Relaxed structures: amorphous La41Y28Si17Hf14 oxide

A learned potential made each cell by melting and quenching, and DFT then relaxed it at 0 K.

A cell of the glass, with its volume free (Hf5La15O61Si6Y11), relaxed in r2SCAN+rVV10:
98
Lattice="11.253 0 0 0 11.253 0 0 0 11.253" pbc="T T T"
O 2.469 4.845 0.049
La 0.078 9.711 0.001
O 6.093 11.023 0.019
O 10.645 1.196 0.309
La 4.087 6.839 0.716
Y 9.499 3.566 0.792
O 8.152 5.273 0.784
O 1.265 7.654 0.83
La 8.203 0.268 0.852
O 11.057 5.379 0.905
O 9.922 7.792 1.045
La 4.08 0.459 1.136
O 1.845 10.666 1.319
O 6.435 7.859 1.411
Si 11.198 6.911 1.487
O 7.408 2.686 1.638
O 10.238 10.47 1.905
Y 0.57 0.946 2.295
O 10.762 2.938 2.431
La 1.592 4.421 2.409
O 4.543 9.433 2.353
O 2.449 2.318 2.545
Si 6.061 8.861 2.681
O 3.317 6.142 2.792
La 7.536 6.015 2.859
O 7.315 9.91 2.875
O 5.365 1.561 2.956
Si 6.668 2.555 3.081
O 0.287 6.808 3.065
La 2.099 8.997 3.053
O 6.262 4.05 3.676
O 1.979 0.035 3.849
Y 9.53 9.68 3.782
O 5.985 7.715 3.907
O 7.829 1.898 4.024
O 10.531 0.595 4.232
O 8.865 7.557 4.16
O 8.924 4.745 4.373
La 3.6 1.759 4.576
Y 10.096 2.753 4.571
O 0.468 4.316 4.629
O 0.296 9.28 4.725
Y 10.488 6.183 4.895
La 3.906 6.318 5.065
O 2.953 8.538 5.144
Hf 0.78 0.053 5.458
O 5.914 10.296 5.618
Y 7.361 0.67 5.835
Y 7.329 4.081 5.829
La 7.344 8.264 5.939
O 8.78 10.141 5.933
O 5.705 2.22 5.987
O 3.207 3.722 5.965
O 0.786 2.063 6.076
O 1.601 6.147 6.144
O 2.866 0.036 6.17
O 8.776 2.509 6.361
Hf 4.213 9.678 6.408
Hf 1.3 4.096 6.525
O 5.421 5.117 6.49
O 5.075 7.836 6.607
Y 1.037 8.237 6.599
O 10.081 7.544 6.931
O 7.995 5.982 7.009
O 10.499 4.971 7.187
O 0.383 10.358 7.236
Hf 4.849 3.351 7.418
Si 9.478 6.183 7.669
O 2.749 8.902 7.755
O 7.901 0.429 8.064
Y 9.593 10.256 8.077
O 4.617 10.579 8.203
O 6.805 3.44 8.274
La 2.338 0.269 8.441
O 3.665 2.108 8.436
Y 8.838 2.448 8.518
O 1.705 4.151 8.53
La 5.513 6.542 8.462
O 7.136 8.464 8.662
O 10.7 0.939 8.948
O 4.483 4.472 9.15
O 0.878 7.905 9.111
Y 6.439 10.489 9.212
O 9.472 6.266 9.286
Si 2.413 8.483 9.284
La 0.575 5.641 9.845
O 3.489 7.387 9.765
Hf 3.04 3.363 10.032
O 10.632 3.36 10.039
O 2.339 9.846 10.143
Si 11.232 1.839 10.198
O 1.607 1.825 10.311
O 9.026 9.926 10.287
O 8.192 2.247 10.576
O 5.947 6.127 10.709
La 6.359 3.706 10.764
La 8.043 7.494 10.825
O 4.402 2.492 11.233

A cell of the glass, with its volume free (Hf5La16O63Si7Y10), relaxed in r2SCAN+rVV10:
101
Lattice="11.2862 0 0 0 11.2862 0 0 0 11.2862" pbc="T T T"
O 2.991 1.579 0.111
Hf 2.704 7.405 0.439
O 4.47 8.493 0.522
La 10.889 4.277 0.566
O 3.664 5.775 0.684
O 6.808 9.546 0.718
Y 11.108 9.897 0.693
Si 6.004 8.14 0.784
La 4.205 10.841 0.818
O 10.627 2.163 1.329
O 1.684 3.829 1.405
O 0.95 6.461 1.432
Y 5.744 2.696 1.451
O 9.123 7.298 1.468
O 9.246 10.93 1.467
O 1.841 10.508 1.645
La 1.357 1.728 2.338
O 6.254 7.508 2.273
O 7.624 3.154 2.451
La 7.681 5.43 2.463
O 2.913 7.881 2.519
O 11.259 8.935 2.696
O 4.587 1.244 2.766
O 4.565 4.004 2.8
Y 2.71 5.352 2.831
Hf 10.851 6.93 2.763
La 8.069 9.339 2.841
Y 9.049 1.559 2.909
O 10.009 5.054 2.905
O 4.936 10.043 3.046
O 7.078 0.274 3.259
Hf 1.781 9.486 3.466
Si 5.505 0.157 3.625
O 10.912 2.276 3.97
Y 4.878 8.086 4.024
O 2.018 3.708 4.125
O 1.62 0.035 4.205
O 0.869 6.366 4.207
O 9.487 7.78 4.353
Y 3.935 2.673 4.472
O 9.58 10.464 4.553
O 6.529 5.801 4.664
Y 11.214 4.339 4.826
O 3.888 6.139 4.936
O 6.761 8.913 5.005
O 3.121 8.987 5.01
O 5.213 0.522 5.175
Si 10.12 9.053 5.187
O 8.575 1.623 5.279
O 0.442 9.069 5.404
Si 5.22 5.469 5.616
La 11.206 0.878 5.69
O 2.547 1.79 5.928
O 5.139 3.864 5.879
O 9.205 5.193 6.098
La 7.607 3.323 6.322
La 1.916 7.239 6.277
La 7.602 11.06 6.306
La 7.802 7.183 6.35
La 3.289 10.974 6.518
O 0.91 5.174 6.71
O 9.413 9.001 6.669
O 10.786 2.88 7.035
O 5.575 6.253 7.01
O 6.789 1.539 7.47
La 2.113 3.287 7.522
O 2.232 9.142 7.843
O 0.845 0.441 7.917
Y 10.324 5.312 7.93
O 4.751 9.749 8.168
O 0.294 7.23 8.305
O 9.188 0.039 8.352
O 3.401 1.259 8.485
La 10.955 9.665 8.482
O 8.455 6.763 8.647
O 7.15 4.111 8.816
O 3.839 4.152 8.798
Si 3.47 9.135 8.949
Y 10.42 1.788 8.961
La 5.442 2.135 9.22
La 5.319 5.802 9.381
O 9.747 3.865 9.469
O 3.587 7.635 9.592
O 1.151 2.716 9.704
Hf 1.983 0.786 9.815
Si 0.614 6.9 9.871
Si 8.195 3.813 10.04
O 2.954 10.223 10.11
O 1.685 5.752 10.186
O 0.088 0.066 10.369
O 8.133 2.237 10.44
O 10.486 6.256 10.363
O 9.46 9.047 10.417
Hf 8.71 7.195 10.599
O 0.962 8.285 10.669
La 8.038 11.161 10.735
Y 2.954 3.908 10.916
O 5.258 3.778 10.975
O 6.647 7.156 10.953
O 5.9 0.885 11.243
O 8.22 4.926 11.251

A cell of the glass, with its volume free (Hf6La15O63Si6Y11), relaxed in r2SCAN+rVV10:
101
Lattice="11.3518 0 0 0 11.3518 0 0 0 11.3518" pbc="T T T"
La 1.836 1.112 0.145
La 5.006 3.625 0.125
La 10.732 7.671 0.099
Hf 9.881 0.102 0.501
La 5.722 7.785 0.492
Y 6.368 0.165 0.819
O 9.809 2.518 0.942
O 3.47 7.844 0.861
La 8.439 4.9 0.969
O 8.812 7.289 1.428
O 0.263 11.176 1.608
O 0.87 7.976 1.817
O 10.82 4.796 1.872
Y 2.279 6.226 1.911
Y 2.271 9.606 1.905
O 0.984 2.548 1.966
Si 10.837 3.182 2.024
O 6.605 3.864 1.954
O 3.756 4.466 1.953
O 8.424 11.16 2.207
O 4.75 9.984 2.281
O 3.158 0.744 2.648
O 6.41 7.355 2.742
O 5.857 0.946 2.838
Si 4.549 0.034 3.158
Y 2.726 2.983 3.386
O 8.49 5.361 3.411
Hf 8.463 7.324 3.378
O 10.233 2.868 3.545
La 5.492 5.246 3.555
La 7.48 2.408 3.712
O 1.673 5.013 3.74
O 10.076 9.777 3.722
Si 8.656 10.552 3.719
O 3.787 6.95 3.783
La 0.091 0.59 3.882
O 1.645 9.874 4.027
Y 5.263 8.612 4.242
O 4.728 3.083 4.293
Y 10.811 5.062 4.256
O 10.32 7.194 4.295
O 7.614 9.41 4.285
O 8.865 0.506 4.692
O 4.564 10.774 4.668
O 1.662 1.837 5.001
Hf 0.11 8.833 5.039
O 7.326 7.023 5.317
O 6.927 4.383 5.489
Y 2.587 6.093 5.532
O 6.725 1.807 5.764
O 0.308 10.694 6.026
O 0.607 4.906 6.144
O 1.43 7.774 6.082
La 2.676 10.924 6.069
Hf 5.171 2.977 6.234
Si 7.536 5.671 6.25
O 4.169 4.792 6.334
O 4.593 8.079 6.326
O 10.34 8.52 6.728
Y 8.245 8.721 6.698
Y 8.493 1.198 6.884
O 3.811 1.711 6.878
O 9.007 5.779 6.962
La 1.257 2.669 7.187
O 10.515 1.757 7.629
O 6.653 5.939 7.61
La 11.299 6.542 7.717
Si 4.96 8.823 7.73
O 6.399 9.556 7.674
O 8.902 10.633 7.697
O 8.151 3.145 8.072
O 3.775 9.904 8.092
O 1.835 0.522 8.276
Y 4.633 5.654 8.337
O 2.39 5.977 8.305
La 11.203 10.572 8.425
O 5.47 3.376 8.486
O 6.708 1.074 8.696
O 0.409 4.122 8.948
O 8.401 8.031 8.917
La 4.15 0.78 9.029
Si 6.889 2.685 8.992
O 4.877 7.766 8.989
Hf 8.033 6.165 9.138
O 0.507 8.314 9.325
Y 7.768 10.22 9.536
La 9.948 2.926 9.67
Hf 2.041 4.806 9.94
La 2.686 8.287 9.983
O 9.612 5.516 10.141
O 2.724 2.911 10.166
O 11.058 0.928 10.416
O 3.966 5.402 10.397
O 7.278 3.228 10.472
O 6.842 6.011 10.7
O 9.767 9.81 10.777
O 6.173 9.774 10.938
O 8.129 0.561 10.96
O 2.445 10.322 11.109
O 4.762 1.296 11.231
O 1.3 6.066 11.221

A cell of the glass, with its volume free (Hf5La16O63Si7Y10), relaxed in r2SCAN+rVV10:
101
Lattice="11.3941 0 0 0 11.3941 0 0 0 11.3941" pbc="T T T"
O 0.468 0.995 0.037
O 10.912 3.477 0.236
Si 9.912 4.744 0.155
O 2.657 6.736 0.253
La 1.137 10.198 0.417
Y 6.458 5.468 0.626
O 10.73 6.107 0.583
O 4.271 4.246 0.706
O 9.874 9.585 0.705
O 3.655 11.385 0.714
O 8.564 4.669 1.029
Y 4.285 8.193 1.087
O 6.16 0.685 1.272
La 1.354 5.266 1.508
O 1.932 2.926 1.618
Si 4.759 0.064 1.92
O 2.393 8.958 2.046
O 6.405 3.539 2.074
La 11.198 1.966 2.337
Si 9.855 10.129 2.255
O 5.325 6.494 2.374
O 11.26 10.911 2.416
O 8.498 11.073 2.373
O 5.046 10.094 2.761
O 4.468 1.29 2.958
Y 7.18 1.761 3.037
La 4.089 3.715 3.038
O 10.913 4.446 3.042
O 9.171 2.431 3.337
La 8.628 4.813 3.36
O 9.641 8.961 3.385
O 2.348 5.084 3.744
Si 5.369 6.717 3.995
La 7.238 9.691 4.128
Y 2.364 9.012 4.176
O 6.86 7.276 4.366
O 4.127 7.654 4.42
O 2.426 11.304 4.721
O 0.071 1.409 4.774
O 7.387 3.5 4.849
O 0.918 7.414 4.776
O 6.898 0.542 4.852
O 5.196 5.338 4.898
La 0.46 5.09 4.966
Y 4.547 0.5 5.088
O 9.664 6.38 5.21
Hf 10.527 8.29 5.178
O 0.323 10.039 5.199
Si 0.93 0.171 5.387
O 4.437 2.69 5.38
La 9.123 1.946 5.826
O 8.609 8.985 5.941
O 5.539 9.906 5.951
Hf 5.952 3.782 6.283
La 3.398 6.159 6.529
Y 7.733 6.87 6.489
O 3.174 8.75 6.658
O 1.625 4.583 6.936
O 1.075 0.43 7.003
Si 4.756 8.97 7.017
O 5.536 7.536 7.237
O 10.881 8.401 7.189
O 9.066 0.095 7.254
O 4.309 0.657 7.251
O 6.999 2.4 7.328
O 7.208 5.024 7.345
La 2.886 2.302 7.645
O 9.921 3.139 7.721
O 4.405 4.391 7.68
La 6.557 0.222 7.81
Hf 9.249 9.535 7.863
La 1.348 9.653 8.047
O 8.428 7.659 8.428
O 4.913 9.647 8.51
La 0.246 4.7 8.773
Y 7.996 3.641 8.931
O 2.664 6.696 8.923
O 0.956 2.552 9.086
La 10.527 1.124 9.192
O 7.707 9.952 9.19
O 10.609 10.148 9.239
Y 6.387 8.045 9.613
O 2.284 11.167 9.616
O 5.687 0.64 9.966
Y 3.946 4.975 10.011
O 9.507 5.045 9.971
O 8.404 1.584 10.076
O 3.567 2.514 10.058
Hf 4.176 10.724 10.143
O 0.775 8.081 10.163
O 6.288 4.08 10.261
Si 2.292 7.52 10.284
O 3.148 8.898 10.539
O 1.754 4.524 10.558
La 9.725 7.715 10.597
O 5.109 6.7 10.729
Hf 1.772 2.527 10.996
O 5.615 9.553 11.216
La 7.699 10.991 11.246
Y 5.427 2.448 11.328
O 7.655 7.333 11.306

A cell of the glass, with its volume free (Hf5La15O61Si6Y11), relaxed in r2SCAN+rVV10:
98
Lattice="11.3549 0 0 0 11.3549 0 0 0 11.3549" pbc="T T T"
La 5.173 3.798 0.126
Y 11.143 8.36 0.062
O 6.61 5.743 0.213
O 1.099 4.099 0.281
O 8.962 8.458 0.493
O 3.901 1.851 0.794
O 3.506 10.699 0.788
O 4.217 7.829 0.93
O 9.04 4.585 1.108
O 1.288 6.933 1.136
Y 5.468 9.718 1.238
O 0.624 1.322 1.361
Y 11.001 5.313 1.404
O 6.7 0.169 1.739
La 8.11 2.605 1.911
La 7.965 6.639 1.942
La 2.079 2.981 2.016
La 1.512 10.678 2.081
O 3.578 5.152 2.252
Hf 2.997 7.108 2.27
O 10.933 9.37 2.272
O 6.879 8.592 2.391
La 8.724 10.239 2.443
O 5.887 3.208 2.48
La 5.077 0.968 3.095
O 9.21 1.011 3.096
O 0.393 4.248 3.09
O 2.116 8.71 3.319
O 9.995 6.482 3.363
O 2.557 1.06 3.532
O 4.789 10.073 3.496
La 5.217 4.747 4.117
O 6.999 6.19 4.061
O 4.147 7.218 4.132
O 8.494 3.679 4.334
La 11.319 8.17 4.278
O 1.69 6.199 4.39
Si 0.947 4.686 4.534
Y 6.395 8.364 4.537
O 8.541 9.047 4.596
O 2.168 3.601 4.729
O 6.735 1.168 5.036
Y 8.925 1.733 5.158
Y 8.974 5.542 5.254
Si 2.995 6.858 5.281
Y 3.547 9.936 5.347
Hf 2.215 1.724 5.423
O 4.17 0.933 5.582
O 11.147 4.749 5.632
O 0.101 1.797 5.798
O 10.102 10.889 5.931
O 1.473 11.059 5.908
O 3.69 5.612 5.985
Si 5.615 1.624 6.102
O 5.324 3.22 6.067
O 2.457 8.113 6.108
O 5.472 9.466 6.166
Si 0.037 0.29 6.496
O 7.558 7.242 6.587
O 10.647 7.713 6.592
Y 8.967 9.152 6.757
O 8.893 2.233 7.265
O 2.541 2.366 7.346
O 5.755 1.013 7.614
La 10.996 3.393 7.75
La 4.26 4.636 7.936
O 9.617 5.342 7.908
O 3.494 10.61 7.87
Si 6.868 6.822 8.001
O 0.104 0.387 8.118
O 6.567 5.242 8.271
O 5.415 7.579 8.278
Y 5.557 9.887 8.279
O 7.741 10.224 8.3
O 1.005 5.295 8.429
Hf 10.916 6.787 8.433
Hf 3.78 1.26 8.475
La 1.499 9.827 8.77
La 7.864 1.398 9.138
O 10.102 8.71 9.117
O 7.77 7.302 9.291
O 4.511 2.88 9.353
O 1.224 7.744 9.54
O 9.89 2.8 9.764
O 4.927 0.259 10.089
O 2.473 0.861 10.061
La 8.508 4.847 10.092
O 3.93 5.551 10.149
Hf 8.365 9.311 10.096
Y 1.783 5.761 10.416
Y 5.418 7.136 10.514
O 10.601 6.227 10.556
O 6.315 9.209 10.558
La 11.186 1.065 10.661
O 9.017 11.179 10.657
O 7.216 2.909 10.877
O 0.767 10.219 10.987
Si 3.716 0.585 11.134

A cell of the glass, with its volume free (Hf6La16O63Si6Y10), relaxed in r2SCAN+rVV10:
101
Lattice="11.3251 0 0 0 11.3251 0 0 0 11.3251" pbc="T T T"
O 10.255 5.059 0.113
La 6.97 1.576 0.163
O 7.596 5.4 0.173
La 3.204 7.128 0.197
O 0.772 1.53 0.539
O 4.642 2.424 0.455
O 6.067 7.669 0.501
La 2.979 0.727 0.799
O 4.955 5.331 0.788
Y 10.424 11.269 0.751
Si 6.39 6.136 0.982
La 11.157 7.132 1.194
O 7.884 10.018 1.334
O 9.834 2.043 1.827
La 5.562 9.706 1.933
La 8.821 4.436 2.042
O 10.703 9.391 2
O 1.98 8.299 2.18
O 6.783 2.718 2.272
O 2.674 5.337 2.278
Hf 0.453 2.138 2.518
O 2.529 2.417 2.492
Y 4.501 3.658 2.491
O 0.247 4.179 2.508
O 6.82 5.943 2.537
O 4.146 0.068 2.622
O 1.144 0.091 2.679
O 9.541 6.59 2.803
Y 8.83 9.44 3.239
Si 1.476 4.913 3.3
Hf 0.853 9.595 3.524
O 5.169 8.32 3.746
O 0.944 6.396 3.768
Y 3.157 7.262 3.832
O 6.8 10.698 3.801
O 9.561 0.07 4.006
O 4.553 5.487 4.088
La 7.496 1.604 4.217
La 3.024 0.84 4.503
O 0.086 1.952 4.514
O 7.906 4.072 4.632
O 10.603 8.768 4.629
O 4.321 2.831 4.676
O 1.931 4.182 4.684
Y 6.511 6.371 4.671
Y 10.401 6.668 4.711
O 2.458 9.134 4.726
O 7.761 8.327 4.794
Si 10.703 0.553 5.058
O 0.656 10.919 5.248
Hf 6.112 9.51 5.29
O 10.362 4.553 5.485
Hf 3.766 4.56 5.661
Si 8.792 4.584 5.887
O 4.561 10.681 6.036
O 8.449 6.167 6.076
O 2.915 6.512 6.168
O 6.607 1.771 6.312
O 5.533 7.83 6.346
O 9.944 1.056 6.404
O 5.62 4.891 6.563
La 0.182 3.025 6.8
La 8.917 8.568 6.931
La 3.163 8.886 6.877
O 7.227 10.3 6.883
O 2.296 1.392 7.016
O 8.577 3.786 7.296
O 2.655 3.947 7.467
Hf 6.586 3.349 7.614
Y 5.684 0.314 7.713
Si 3.05 2.441 7.99
O 10.713 7.337 8.04
O 4.667 2.439 8.056
O 1.336 9.44 8.141
Y 5.747 6.762 8.237
La 1.615 6.114 8.408
Y 9.131 0.77 8.494
O 11.22 4.56 8.577
O 7.762 7.483 8.726
O 9.583 9.933 8.687
O 11.075 1.685 8.827
Y 1.414 0.18 8.904
O 7.126 1.798 8.975
O 6.381 4.713 9.105
O 5.39 9.057 9.053
O 3.714 11.029 9.06
O 3.851 6.581 9.26
O 2.502 2.219 9.509
La 9.102 5.737 9.497
Hf 11.188 8.773 9.463
Si 4.589 10.054 10.043
La 4.293 4.074 10.195
O 1.162 7.499 10.404
La 7.774 9.221 10.44
O 0.419 10.451 10.529
La 0.436 3.466 10.591
O 2.198 4.928 10.555
O 8.807 0.368 10.666
O 9.762 7.964 10.761
O 5.77 10.958 10.788
O 3.723 9.517 11.301
